Relaxed point defects in Sr3CoC3N3 (P63/m)

Each is one defect in a periodic cell, named by the atoms that it adds and removes. Nearby atoms may have rearranged, and its site needn't be the most stable one. Unless it was free, the lattice is the bulk crystal's, which may come from another functional.

One N vacancy (C18Co6N17Sr18, charge -2, atomic moments summing to 0.7 μB), loosely relaxed in r2SCAN:
59
Lattice="8.6797 0 -5.3884 -4.3398 7.5168 -5.3884 4.3398 7.5168 5.3884" pbc="T T T"
N 7.283 2.09 -6.762
N 6.829 7.72 -6.805
Sr 5.401 10.315 -6.767
C 3.705 4.146 -6.748
Sr 6.384 5.174 -6.668
N 3.32 5.328 -6.749
Sr 1.418 7.02 -6.722
N 2.954 9.605 -6.712
C 1.728 9.782 -6.708
N 7.518 12.762 -6.732
C -1.671 5.216 -4.057
Sr -1.456 8.033 -4.055
Sr 6.763 2.45 -4.047
C 0.693 3.379 -4.034
C 9.23 3.484 -4.042
Sr 3.766 4.931 -4.045
Co 0.061 5.006 -4.043
Co 8.498 5.049 -4.044
C 6.495 5.168 -4.039
C 1.155 6.366 -4.035
C 9.566 6.416 -4.045
N 1.984 7.292 -4.029
Sr 7.166 7.845 -4.037
N 5.382 9.738 -4.047
Sr 2.46 9.797 -4.033
C 5.001 10.918 -4.041
Sr 7.663 12.243 -4.039
Co 4.326 12.525 -4.023
C 2.591 12.736 -4.028
C 5.371 13.923 -4.038
N 2.448 0.162 -1.352
Sr 6.364 5.161 -1.417
Sr 10.033 7.04 -1.376
C -1.035 8.648 -1.363
C 10.398 9.806 -1.378
Co 0.031 10.03 -1.358
Co 8.674 10.041 -1.379
C -0.68 11.616 -1.352
C 3.267 1.099 -1.341
Co 4.339 2.466 -1.314
Sr 1.064 2.825 -1.333
C 3.687 4.082 -1.333
N 3.255 5.245 -1.344
Sr 1.409 7.015 -1.329
N 6.856 7.679 -1.274
C 7.623 8.651 -1.339
N 2.978 9.583 -1.345
C 1.754 9.799 -1.344
Sr 5.423 10.353 -1.323
Sr 1.921 12.701 -1.346
N 1.18 2.385 1.348
Sr 3.186 4.75 1.346
N 1.826 7.269 1.345
N 10.488 7.37 1.341
Sr 2.46 9.74 1.342
N 1.446 12.949 1.309
N 5.712 5.434 1.378
Sr 7.267 8.012 1.356
N 5.338 9.693 1.357

One interstitial Sr atom (C18Co6N18Sr19, charge +2), loosely relaxed in r2SCAN:
61
Lattice="8.6797 0 -5.3884 -4.3398 7.5168 -5.3884 4.3398 7.5168 5.3884" pbc="T T T"
Sr 6.277 5.316 -6.754
Sr 5.413 10.263 -6.754
C 3.804 4.068 -6.692
N 3.337 5.215 -6.701
Sr 1.567 7.038 -6.749
N 6.965 7.766 -6.7
N 2.947 9.649 -6.7
Sr -4.26 7.539 -5.382
N 9.662 2.093 -4.094
C 9.358 3.303 -4.052
C 0.698 3.501 -4.076
C -1.723 5.38 -4.054
N -2.925 5.713 -4.098
C 2.78 12.787 -4.079
C 5.628 13.935 -4.053
N 6.521 14.806 -4.096
Sr 6.619 2.45 -3.991
Sr 3.339 4.777 -4.031
Co 8.762 4.934 -4.048
Co -0.009 5.09 -4.045
C 7.044 5.204 -4.038
N 5.822 5.419 -4.035
C 1.09 6.438 -4.039
N 1.896 7.382 -4.036
Sr 7.354 7.983 -4.028
Sr -1.085 8.181 -3.99
N 5.556 9.812 -4.036
Sr 2.564 9.856 -4.033
C 5.132 10.979 -4.039
Sr 7.73 11.982 -3.987
Co 4.511 12.603 -4.048
Sr 1.106 3.095 -1.393
Sr 6.275 5.223 -1.35
Sr 9.926 6.897 -1.394
Sr 1.486 7.096 -1.351
Sr 2.224 12.628 -1.394
N 2.316 0.274 -1.285
C 3.21 1.143 -1.327
C 6.059 2.293 -1.301
Co 4.328 2.476 -1.339
C 3.708 4.102 -1.339
N 3.29 5.271 -1.343
N 6.946 7.699 -1.342
C 7.751 8.644 -1.338
C -0.949 8.741 -1.304
N 11.762 9.358 -1.286
N 3.019 9.661 -1.344
C 10.562 9.698 -1.327
C 1.797 9.876 -1.343
Co 8.849 9.993 -1.346
Co 0.078 10.144 -1.341
Sr 5.505 10.305 -1.348
C -0.52 11.775 -1.328
N -0.827 12.984 -1.285
N 5.892 5.435 1.318
C 1.108 6.34 1.308
N 1.871 7.316 1.317
N 5.507 9.871 1.322
Sr 3.427 4.815 1.372
Sr 7.274 8.042 1.368
Sr 2.563 9.765 1.371

One interstitial Co atom (C18Co7N18Sr18, charge +1, atomic moments summing to 2 μB), relaxed in r2SCAN:
61
Lattice="8.6797 0 -5.3884 -4.3398 7.5168 -5.3884 4.3398 7.5168 5.3884" pbc="T T T"
N 3.236 5.112 -6.702
Sr 6.243 5.312 -6.683
Sr 1.476 6.973 -6.685
N 6.976 7.774 -6.699
N 2.812 9.66 -6.701
Sr 5.304 10.272 -6.68
C 0.683 3.446 -4.066
C 9.693 6.386 -4.067
C 2.642 12.722 -4.068
Sr 6.789 2.246 -4.023
C 9.322 3.4 -3.973
Sr 3.275 4.665 -4.022
Co 0.002 5.044 -4.013
Co 8.646 5.002 -4.013
C 6.921 5.222 -3.997
C -1.723 5.269 -3.976
N 5.701 5.447 -4
C 1.056 6.426 -3.998
N 1.852 7.378 -4.001
Sr -1.443 8.036 -4.019
Sr 7.346 8.023 -4.016
N 5.465 9.738 -4.002
Sr 2.406 9.866 -4.021
C 5.04 10.904 -3.998
Sr 7.682 12.272 -4.022
Co 4.365 12.507 -4.012
C 5.419 13.889 -3.976
N 6.227 14.823 -3.95
N 9.729 2.234 -3.946
N -2.932 5.516 -3.949
N 1.921 0.36 -1.36
N 11.763 9.005 -1.362
N -0.679 13.195 -1.368
C 2.958 1.078 -1.334
C 5.914 2.237 -1.323
Co 4.166 2.357 -1.321
Sr 0.978 2.972 -1.311
C 3.59 4.004 -1.318
N 3.232 5.194 -1.328
Sr 6.176 5.217 -1.345
Sr 9.954 6.885 -1.311
Sr 1.421 7.081 -1.347
N 6.911 7.728 -1.323
C 7.766 8.631 -1.315
C -1.01 8.803 -1.321
C 10.622 9.541 -1.337
N 2.887 9.635 -1.325
C 1.678 9.925 -1.317
Co 8.908 9.948 -1.321
Co -0.035 10.258 -1.32
Sr 5.43 10.264 -1.347
C 8.132 11.519 -1.325
C -0.548 11.939 -1.338
Sr 2.09 12.698 -1.312
N 5.756 5.382 1.302
N 1.774 7.363 1.3
N 5.492 9.817 1.304
Sr 3.294 4.766 1.376
Sr 7.251 7.989 1.375
Sr 2.483 9.798 1.376
Co 4.353 7.505 3.846

One interstitial Co atom (C18Co7N18Sr18, charge +3, atomic moments summing to 2.6 μB), loosely relaxed in r2SCAN:
61
Lattice="8.6797 0 -5.3884 -4.3398 7.5168 -5.3884 4.3398 7.5168 5.3884" pbc="T T T"
N 3.215 5.086 -6.705
Sr 6.255 5.29 -6.7
Sr 1.495 6.966 -6.7
N 7.061 7.726 -6.7
N 2.796 9.712 -6.704
Sr 5.318 10.271 -6.657
C 0.701 3.453 -4.083
C 9.686 6.396 -4.071
C 2.642 12.714 -4.085
Sr 6.794 2.228 -4.036
C 9.336 3.393 -3.976
Sr 3.272 4.644 -4.04
Co 0.003 5.046 -4.026
Co 8.651 4.996 -4.017
C 6.918 5.209 -4.008
C -1.725 5.284 -3.996
N 5.702 5.408 -4.012
N -2.928 5.539 -3.961
C 1.051 6.436 -4.007
N 1.817 7.406 -4.01
Sr -1.414 8.045 -4.015
Sr 7.342 8.044 -4.019
N 5.474 9.745 -4.012
Sr 2.431 9.882 -4.011
C 5.044 10.909 -4.005
Sr 7.673 12.286 -4.026
Co 4.363 12.507 -4.024
C 5.405 13.894 -3.976
N 6.198 14.839 -3.951
N 9.748 2.237 -3.949
Sr 1.405 7.074 -1.361
Sr 5.447 10.262 -1.375
Sr 2.109 12.704 -1.355
N 1.848 0.395 -1.349
C 2.906 1.063 -1.333
C 5.903 2.24 -1.327
Co 4.148 2.335 -1.327
Sr 0.969 2.973 -1.338
C 3.565 3.98 -1.312
N 3.191 5.158 -1.322
Sr 6.167 5.21 -1.334
Sr 9.917 6.882 -1.303
N 6.951 7.708 -1.335
C 7.784 8.628 -1.325
C -0.98 8.785 -1.321
N 11.796 9.028 -1.34
C 10.642 9.55 -1.334
N 2.882 9.67 -1.317
C 1.673 9.93 -1.312
Co 8.926 9.945 -1.32
Co -0.042 10.266 -1.328
C 8.141 11.513 -1.337
C -0.542 11.937 -1.325
N -0.681 13.195 -1.333
N 5.754 5.365 1.291
N 1.735 7.385 1.29
N 5.541 9.843 1.294
Sr 3.319 4.786 1.398
Sr 7.255 7.965 1.369
Sr 2.487 9.803 1.381
Co 4.298 7.488 4.092

One interstitial Co atom (C18Co7N18Sr18, charge -1), loosely relaxed in r2SCAN:
61
Lattice="8.6797 0 -5.3884 -4.3398 7.5168 -5.3884 4.3398 7.5168 5.3884" pbc="T T T"
N 3.164 5.146 -6.72
Sr 6.209 5.268 -6.714
Sr 1.357 7.002 -6.692
N 6.77 7.767 -6.726
N 2.95 9.622 -6.721
C 1.711 9.734 -6.735
Sr 5.403 10.298 -6.671
N 7.385 12.588 -6.714
Sr 6.896 2.178 -4.061
C 0.719 3.539 -4.089
Co 8.581 5.046 -4.052
C 9.667 6.396 -4.073
Sr -1.485 8.036 -4.055
C 9.346 3.497 -3.966
Sr 3.289 4.705 -4.029
Co -0.037 5.097 -4.022
C -1.772 5.265 -4.012
C 6.861 5.29 -4.033
N -2.992 5.472 -3.995
N 5.655 5.575 -4.013
C 1.059 6.446 -4.005
N 1.941 7.319 -4.024
Sr 7.347 8.053 -4.024
Sr 2.421 9.834 -4.024
N 5.535 9.822 -4.017
C 5.011 10.949 -4.004
Sr 7.619 12.247 -4.024
Co 4.281 12.521 -3.99
C 2.556 12.723 -4.013
C 5.347 13.892 -3.978
N 6.186 14.797 -3.953
Sr 5.469 10.326 -1.364
N 1.963 0.513 -1.337
C 3.113 1.048 -1.334
Co 4.317 2.421 -1.327
Sr 1.118 3.072 -1.33
C 3.667 4.023 -1.319
N 3.3 5.224 -1.322
Sr 6.181 5.233 -1.338
Sr 10.029 6.928 -1.32
Sr 1.478 7.036 -1.35
N 6.879 7.753 -1.314
C -1.009 8.622 -1.342
C 7.758 8.639 -1.309
N 11.707 8.983 -1.337
N 3.048 9.505 -1.309
C 10.608 9.607 -1.336
C 1.835 9.769 -1.298
Co 0.1 9.964 -1.324
Co 8.854 9.995 -1.317
C -0.702 11.499 -1.322
C 8.079 11.558 -1.335
Sr 1.774 12.793 -1.316
N 5.669 5.368 1.339
N 1.826 7.306 1.312
N 5.614 9.953 1.263
Sr 3.25 4.728 1.384
Sr 7.214 8.021 1.405
Sr 2.611 9.71 1.413
N 1.228 2.4 1.48
Co 4.539 8.055 4.034

One interstitial Co atom (C18Co7N18Sr18, charge -3), loosely relaxed in r2SCAN:
61
Lattice="8.6797 0 -5.3884 -4.3398 7.5168 -5.3884 4.3398 7.5168 5.3884" pbc="T T T"
Sr 1.811 6.968 -6.949
N 3.491 5.205 -6.801
N 7.274 2.158 -6.711
Sr 6.288 5.121 -6.733
C 7.559 8.616 -6.685
Sr 5.293 10.318 -6.696
N 6.773 7.652 -6.637
N 2.873 9.877 -6.647
C 1.595 9.704 -6.471
Co 0.527 8.439 -5.31
C 0.801 6.772 -4.356
N 1.952 7.435 -4.276
Sr 3.209 5.034 -4.087
C -1.701 5.138 -4.067
Co 0.015 5.066 -4.08
Co 8.727 5.071 -4.074
C 7.002 5.261 -4.05
N 5.771 5.416 -4.051
Sr 7.674 12.131 -4.078
C 5.519 13.986 -4.129
C 9.308 3.436 -4.012
C 0.759 3.506 -4.001
Sr -1.835 7.773 -3.957
Sr 7.286 8.002 -3.994
N 5.503 9.833 -3.961
Sr 2.614 9.853 -3.956
C 5.101 11.011 -3.966
Co 4.443 12.619 -4.029
C 2.702 12.767 -4.031
N 9.584 2.23 -3.945
Sr 6.664 2.411 -3.897
Co 4.218 2.581 -1.467
C 3.592 4.168 -1.522
Sr 1.358 7.046 -1.543
N 3.278 5.395 -1.412
Sr 10.136 7.011 -1.416
C -0.678 11.621 -1.398
N -1.008 12.818 -1.433
Sr 1.087 2.701 -1.338
Sr 6.206 5.072 -1.343
N 6.707 7.617 -1.286
C 7.559 8.511 -1.257
N 2.916 9.674 -1.306
C 1.679 9.828 -1.31
C 10.38 9.76 -1.299
Co 8.649 9.878 -1.302
Co -0.055 10.002 -1.283
Sr 5.393 10.295 -1.251
C 8.067 11.502 -1.345
Sr 1.898 12.825 -1.329
N 2.242 0.282 -1.214
C 3.322 0.991 -1.021
Sr 3.328 4.61 1.219
N 10.703 7.38 1.216
C 1.136 6.437 1.259
N 1.943 7.373 1.273
N 5.804 5.31 1.358
N 5.333 9.783 1.374
Sr 2.503 9.869 1.359
N 1.381 12.694 1.412
Sr 7.266 8.116 1.564

One interstitial Co atom (C18Co7N18Sr18, charge +2, atomic moments summing to 2.3 μB), loosely relaxed in r2SCAN:
61
Lattice="8.6797 0 -5.3884 -4.3398 7.5168 -5.3884 4.3398 7.5168 5.3884" pbc="T T T"
N 3.219 5.081 -6.707
Sr 6.266 5.321 -6.679
Sr 1.47 6.981 -6.688
N 6.998 7.773 -6.707
N 2.808 9.679 -6.698
Sr 5.31 10.278 -6.682
C 0.696 3.451 -4.082
C 9.68 6.398 -4.081
C 2.642 12.714 -4.083
Sr 6.794 2.26 -4.01
C 9.326 3.405 -3.977
Sr 3.275 4.663 -4.012
Co 0.002 5.041 -4.027
Co 8.645 5.005 -4.016
C 6.92 5.212 -4.011
C -1.722 5.259 -3.979
N 5.696 5.416 -4.017
C 1.047 6.429 -4.003
N 1.825 7.395 -4.005
Sr -1.451 8.038 -4.028
Sr 7.346 8.017 -4.04
N 5.495 9.757 -4.006
Sr 2.419 9.876 -4.023
C 5.054 10.918 -4.001
Sr 7.664 12.297 -4.047
Co 4.366 12.514 -4.015
C 5.407 13.905 -3.972
N 9.735 2.241 -3.943
N -2.934 5.492 -3.945
N 6.207 14.845 -3.947
Sr 6.174 5.201 -1.355
Sr 5.433 10.285 -1.362
N 1.892 0.39 -1.341
C 2.946 1.089 -1.331
C 5.913 2.244 -1.318
Co 4.161 2.348 -1.327
Sr 0.967 2.972 -1.321
C 3.589 3.997 -1.319
N 3.233 5.184 -1.331
Sr 9.932 6.857 -1.327
Sr 1.413 7.078 -1.347
N 6.931 7.728 -1.322
C 7.779 8.627 -1.315
C -1.006 8.81 -1.327
N 11.776 8.943 -1.342
C 10.659 9.506 -1.329
N 2.883 9.667 -1.323
C 1.673 9.933 -1.316
Co 8.93 9.941 -1.33
Co -0.039 10.272 -1.326
C 8.15 11.516 -1.331
C -0.561 11.942 -1.338
Sr 2.126 12.678 -1.337
N -0.719 13.2 -1.347
N 5.755 5.361 1.287
N 1.741 7.391 1.291
N 5.528 9.832 1.284
Sr 3.289 4.781 1.379
Sr 7.232 7.964 1.402
Sr 2.487 9.796 1.369
Co 4.366 7.462 4.054

One interstitial Co atom (C18Co7N18Sr18, charge +4, atomic moments summing to 2.9 μB), loosely relaxed in r2SCAN:
61
Lattice="8.6797 0 -5.3884 -4.3398 7.5168 -5.3884 4.3398 7.5168 5.3884" pbc="T T T"
N 3.18 5.053 -6.715
Sr 6.234 5.293 -6.699
Sr 1.487 6.974 -6.677
N 7.065 7.732 -6.698
N 2.787 9.762 -6.7
Sr 5.338 10.258 -6.693
C 0.701 3.456 -4.078
C 9.684 6.388 -4.073
C 2.646 12.715 -4.074
N 9.735 2.224 -3.956
Sr 6.798 2.256 -4.042
C 9.336 3.384 -3.977
Sr 3.281 4.652 -4.039
Co 8.653 4.988 -4.019
Co 0.01 5.053 -4.023
C 6.924 5.206 -4.01
C -1.719 5.287 -3.997
N 5.707 5.406 -4.016
N -2.919 5.544 -3.963
C 1.065 6.44 -4
N 1.838 7.401 -4.01
Sr -1.417 8.049 -4.002
Sr 7.359 8.023 -4.021
N 5.467 9.731 -4.008
Sr 2.393 9.87 -3.996
C 5.046 10.885 -4.01
Sr 7.703 12.27 -4.028
Co 4.375 12.499 -4.025
C 5.421 13.896 -3.988
N 6.194 14.845 -3.956
N 1.848 0.381 -1.353
Sr 6.173 5.208 -1.365
Sr 1.43 7.097 -1.353
Sr 5.438 10.264 -1.353
C 2.9 1.051 -1.329
Co 4.142 2.328 -1.326
C 5.894 2.259 -1.325
Sr 0.979 2.975 -1.322
C 3.569 3.979 -1.312
N 3.202 5.158 -1.323
Sr 9.91 6.882 -1.339
N 6.974 7.673 -1.326
C 7.775 8.619 -1.321
C -0.963 8.785 -1.321
N 11.794 9.054 -1.336
C 10.631 9.546 -1.328
N 2.884 9.698 -1.318
C 1.669 9.94 -1.312
Co 8.92 9.931 -1.325
Co -0.042 10.275 -1.328
C 8.114 11.485 -1.34
C -0.542 11.947 -1.333
Sr 2.07 12.719 -1.319
N -0.666 13.207 -1.338
N 5.769 5.357 1.293
N 1.735 7.378 1.298
N 5.529 9.844 1.296
Sr 3.293 4.783 1.394
Sr 7.258 7.998 1.36
Sr 2.493 9.79 1.378
Co 4.285 7.507 4.091

One interstitial Co atom (C18Co7N18Sr18, charge -2, atomic moments summing to 0.5 μB), loosely relaxed in r2SCAN:
61
Lattice="8.6797 0 -5.3884 -4.3398 7.5168 -5.3884 4.3398 7.5168 5.3884" pbc="T T T"
N 3.095 5.118 -6.727
Sr 6.178 5.214 -6.715
Sr 1.355 7.021 -6.696
N 6.794 7.755 -6.722
N 2.955 9.633 -6.727
C 1.707 9.719 -6.739
Sr 5.398 10.303 -6.667
N 7.311 12.526 -6.711
Sr 6.909 2.184 -4.066
C 0.722 3.538 -4.089
C 9.671 6.403 -4.064
Sr -1.476 8.029 -4.062
C 9.356 3.509 -3.956
Sr 3.284 4.698 -4.041
Co -0.034 5.094 -4.009
Co 8.584 5.052 -4.046
C -1.77 5.26 -4.009
C 6.861 5.292 -4.038
N -2.994 5.452 -3.999
N 5.653 5.566 -4.017
C 1.064 6.443 -4.005
N 1.944 7.317 -4.022
Sr 7.358 8.045 -4.014
Sr 2.42 9.828 -4.032
N 5.538 9.812 -4.021
C 5.005 10.936 -4.008
Sr 7.607 12.258 -4.018
Co 4.269 12.504 -4.002
C 2.546 12.722 -4.013
C 5.326 13.884 -3.989
N 6.142 14.811 -3.969
Sr 5.495 10.332 -1.367
N 1.935 0.553 -1.33
C 3.142 0.959 -1.333
Co 4.318 2.422 -1.327
Sr 1.116 3.111 -1.327
C 3.655 4.012 -1.321
N 3.293 5.219 -1.322
Sr 6.175 5.232 -1.34
Sr 1.485 7.029 -1.346
Sr 10.087 6.993 -1.324
N 6.853 7.746 -1.315
C -0.988 8.613 -1.34
C 7.759 8.613 -1.312
N 11.724 9.024 -1.326
N 3.071 9.471 -1.31
C 10.655 9.723 -1.332
C 1.865 9.763 -1.298
Co 0.126 9.953 -1.325
Co 8.825 9.978 -1.331
C -0.709 11.475 -1.317
C 8.077 11.555 -1.341
Sr 1.753 12.823 -1.313
N 5.66 5.382 1.342
N 1.825 7.317 1.317
N 5.63 9.958 1.258
Sr 3.242 4.72 1.385
Sr 7.243 8.029 1.396
Sr 2.612 9.726 1.42
N 1.266 2.425 1.492
Co 4.53 8.089 4.063

One interstitial C atom (C19Co6N18Sr18, charge +2, atomic moments summing to 1.5 μB), relaxed in r2SCAN:
61
Lattice="8.6797 0 -5.3884 -4.3398 7.5168 -5.3884 4.3398 7.5168 5.3884" pbc="T T T"
N 3.229 5.265 -6.767
N 2.882 9.633 -6.84
Sr 5.374 10.374 -6.789
Sr 6.251 5.163 -6.736
Sr 1.366 6.988 -6.713
N 6.917 7.706 -6.642
C 1.704 9.809 -6.585
N 7.554 12.712 -6.641
N 9.542 2.13 -4.055
Sr 6.801 2.286 -4.099
C 9.318 3.347 -4.055
Sr 3.297 4.747 -4.101
Co -0.009 5.062 -4.051
C -1.742 5.183 -4.072
C 1.119 6.394 -4.053
C 9.693 6.426 -4.072
N 2.065 7.192 -4.051
N 5.632 9.836 -4.097
C 5.06 10.939 -4.075
Co 4.291 12.495 -4.051
C 0.728 3.494 -4.032
Co 8.723 4.988 -4.046
C 6.997 5.139 -4.031
N 5.765 5.295 -4.016
Sr 7.298 7.942 -4.003
Sr -1.562 7.963 -4.049
Sr 2.566 9.691 -4.049
C 0.003 10.025 -4.043
Sr 7.57 12.256 -4.003
C 5.282 13.915 -4.028
Co 0 10.025 -1.972
N 2.588 0.197 -1.456
N 3.224 5.19 -1.452
C -1.038 8.656 -1.501
C 1.705 9.809 -1.502
C -0.667 11.609 -1.503
Sr 1.344 6.983 -1.4
N 6.838 7.69 -1.376
C 7.628 8.648 -1.366
N 11.628 9.583 -1.375
C 10.405 9.797 -1.364
C 8.013 11.622 -1.366
Sr 1.954 12.712 -1.397
Sr 1.028 2.838 -1.329
Sr 6.28 5.215 -1.33
Sr 10.016 7.037 -1.345
N 2.889 9.647 -1.254
Co 8.684 10.023 -1.348
Sr 5.426 10.354 -1.348
C 3.314 1.142 -1.198
C 3.675 4.087 -1.197
Co 4.343 2.51 -0.725
Sr 3.334 4.888 1.338
C 6.913 5.29 1.332
N 5.75 5.711 1.34
N 1.691 7.467 1.289
Sr 7.263 8.004 1.286
N 1.358 12.771 1.289
N 10.359 7.398 1.381
Sr 2.492 9.861 1.386
N 5.559 9.87 1.372

One interstitial C atom (C19Co6N18Sr18, charge +4), loosely relaxed in r2SCAN:
61
Lattice="8.6797 0 -5.3884 -4.3398 7.5168 -5.3884 4.3398 7.5168 5.3884" pbc="T T T"
N 3.25 5.25 -6.768
N 2.809 9.691 -6.845
Sr 5.357 10.407 -6.813
Sr 6.264 5.112 -6.737
Sr 1.384 6.932 -6.717
N 6.999 7.725 -6.66
N 7.575 12.629 -6.66
C 1.657 9.819 -6.508
N 9.552 2.132 -4.056
Sr 6.829 2.267 -4.143
C 9.34 3.355 -4.066
Sr 3.298 4.749 -4.146
Co -0.014 5.03 -4.06
Co 8.731 4.986 -4.055
C -1.743 5.135 -4.093
C 1.096 6.371 -4.061
C 9.683 6.432 -4.091
Sr -1.711 7.838 -4.051
Sr 2.751 9.596 -4.051
N 5.592 9.78 -4.14
C 5.097 10.92 -4.097
Co 4.324 12.47 -4.067
C 0.756 3.477 -4.028
C 7.001 5.101 -4.027
N 5.769 5.242 -4.003
N 2.046 7.169 -4.048
Sr 7.255 7.899 -3.984
C 0.01 10.012 -4.034
Sr 7.578 12.286 -3.981
C 5.28 13.914 -4.022
Co 0.007 10.013 -2.262
C -1.001 8.675 -1.581
C 1.668 9.8 -1.581
C -0.642 11.557 -1.581
N 2.7 0.214 -1.461
N 3.217 5.07 -1.462
Sr 1.319 6.919 -1.42
N 6.835 7.679 -1.38
C 7.631 8.634 -1.387
N 11.635 9.566 -1.379
C 10.409 9.774 -1.385
Co 8.691 10.003 -1.377
Sr 5.457 10.348 -1.352
C 8.029 11.604 -1.384
Sr 2.028 12.692 -1.425
Sr 1.002 2.829 -1.329
Sr 6.317 5.222 -1.327
Sr 10.002 7.036 -1.345
N 2.828 9.66 -1.271
C 3.371 1.157 -1.119
C 3.688 4.011 -1.123
Co 4.35 2.494 -0.413
Sr 7.268 7.968 1.246
N 1.363 12.795 1.248
Sr 3.339 5.073 1.335
C 6.947 5.249 1.323
N 5.785 5.68 1.341
N 1.745 7.429 1.25
N 10.33 7.413 1.4
Sr 2.543 9.812 1.408
N 5.607 9.865 1.388

One interstitial C atom (C19Co6N18Sr18, charge -2), loosely relaxed in r2SCAN:
61
Lattice="8.6797 0 -5.3884 -4.3398 7.5168 -5.3884 4.3398 7.5168 5.3884" pbc="T T T"
N 2.964 5.03 -6.785
N 7.072 7.616 -6.774
Sr 1.383 6.976 -6.711
N -1.76 7.648 -6.721
N 3.019 9.514 -6.693
C 1.8 9.749 -6.697
Sr 5.473 10.246 -6.743
Sr 6.278 5.197 -6.635
N 4.761 6.636 -4.484
C 5.702 5.851 -4.152
Sr 6.852 2.335 -4.014
C 9.366 3.363 -3.994
Sr 3.221 4.723 -4.042
Co -0.068 4.887 -4.037
Co 8.719 4.951 -3.964
C 6.741 5.085 -3.98
C -1.784 5.184 -4.001
N -2.976 5.523 -4.008
C 0.905 6.322 -4.014
C 9.681 6.376 -4.004
N 1.572 7.363 -4.007
Sr 7.26 7.91 -4.043
Sr -1.348 7.99 -4.034
Sr 2.63 9.636 -4.032
N 5.647 9.883 -4.023
C 5.077 10.983 -4.039
Sr 7.633 12.198 -4.032
Co 4.305 12.536 -4.036
C 2.573 12.756 -4.025
C 5.384 13.903 -4.026
N 6.227 14.811 -4.002
Sr 6.391 5.132 -1.351
Sr 10.102 6.983 -1.356
N 3.029 9.457 -1.357
C 1.824 9.764 -1.353
C 7.967 11.502 -1.353
C 3.357 1.101 -1.334
Co 4.415 2.475 -1.338
Sr 1.1 2.776 -1.287
C 3.709 4.065 -1.347
N 3.175 5.183 -1.35
Sr 1.384 6.979 -1.292
N 6.851 7.669 -1.32
C -0.903 8.632 -1.344
C 7.681 8.591 -1.336
N 11.7 9.491 -1.327
C 10.484 9.732 -1.32
Co 0.109 10.042 -1.319
Co 8.756 9.956 -1.326
Sr 5.445 10.264 -1.333
C -0.603 11.626 -1.323
Sr 1.938 12.704 -1.33
N -1.054 12.782 -1.317
N 1.214 2.216 1.371
Sr 3.267 4.739 1.356
N 5.711 5.531 1.39
N 1.928 7.241 1.353
Sr 7.328 7.985 1.359
Sr 2.467 9.687 1.363
N 5.452 9.67 1.37
C 4.987 10.821 1.368

One interstitial C atom (C19Co6N18Sr18, charge -4), relaxed in r2SCAN:
61
Lattice="8.6797 0 -5.3884 -4.3398 7.5168 -5.3884 4.3398 7.5168 5.3884" pbc="T T T"
N 7.156 2.489 -6.841
N 3.289 5.382 -6.793
N -1.424 7.603 -6.846
N 6.714 7.677 -6.793
N 3.023 9.484 -6.794
N 7.29 12.473 -6.84
Sr 6.257 5.166 -6.691
Sr 1.343 7.037 -6.692
Sr 5.428 10.352 -6.694
Sr 7.232 1.944 -4.14
C 6.913 5.351 -4.051
C 1.182 6.378 -4.052
Sr -1.922 7.806 -4.142
C 4.931 10.829 -4.051
Sr 7.721 12.807 -4.144
C 0.751 3.345 -3.972
C 9.437 3.629 -4.011
Sr 3.362 4.682 -4.036
Co 0.153 4.975 -4.048
C -1.577 5.054 -4.013
Co 8.642 5.168 -4.046
N 5.703 5.623 -4.047
C 9.759 6.498 -3.969
N 2.03 7.284 -4.045
Sr 7.29 8.082 -4.039
N 5.308 9.647 -4.046
Sr 2.377 9.78 -4.036
Co 4.223 12.417 -4.049
C 2.513 12.722 -3.97
C 5.159 13.874 -4.01
C 3.525 1.164 -1.379
C 6.171 2.314 -1.42
Sr 6.306 5.254 -1.355
Sr 1.394 6.956 -1.352
C -1.075 8.542 -1.422
C 10.259 9.984 -1.377
Sr 5.319 10.355 -1.353
C -0.755 11.41 -1.38
C 7.931 11.694 -1.419
Co 4.46 2.621 -1.343
C 3.751 4.208 -1.338
N 3.375 5.39 -1.344
N 6.656 7.753 -1.345
C 7.502 8.66 -1.338
N 2.981 9.411 -1.342
C 1.772 9.687 -1.339
Co 0.042 9.872 -1.347
Co 8.529 10.064 -1.344
Sr 0.963 2.232 -1.249
Sr 10.606 7.23 -1.25
Sr 1.451 13.094 -1.248
C 0 0.004 -0.002
Sr 3.254 4.686 1.304
Sr 7.34 8.002 1.302
Sr 2.425 9.875 1.299
N 5.661 5.553 1.402
N 1.97 7.363 1.403
N 5.399 9.658 1.402
N 1.39 2.565 1.451
N 10.107 7.435 1.455
N 1.526 12.549 1.452
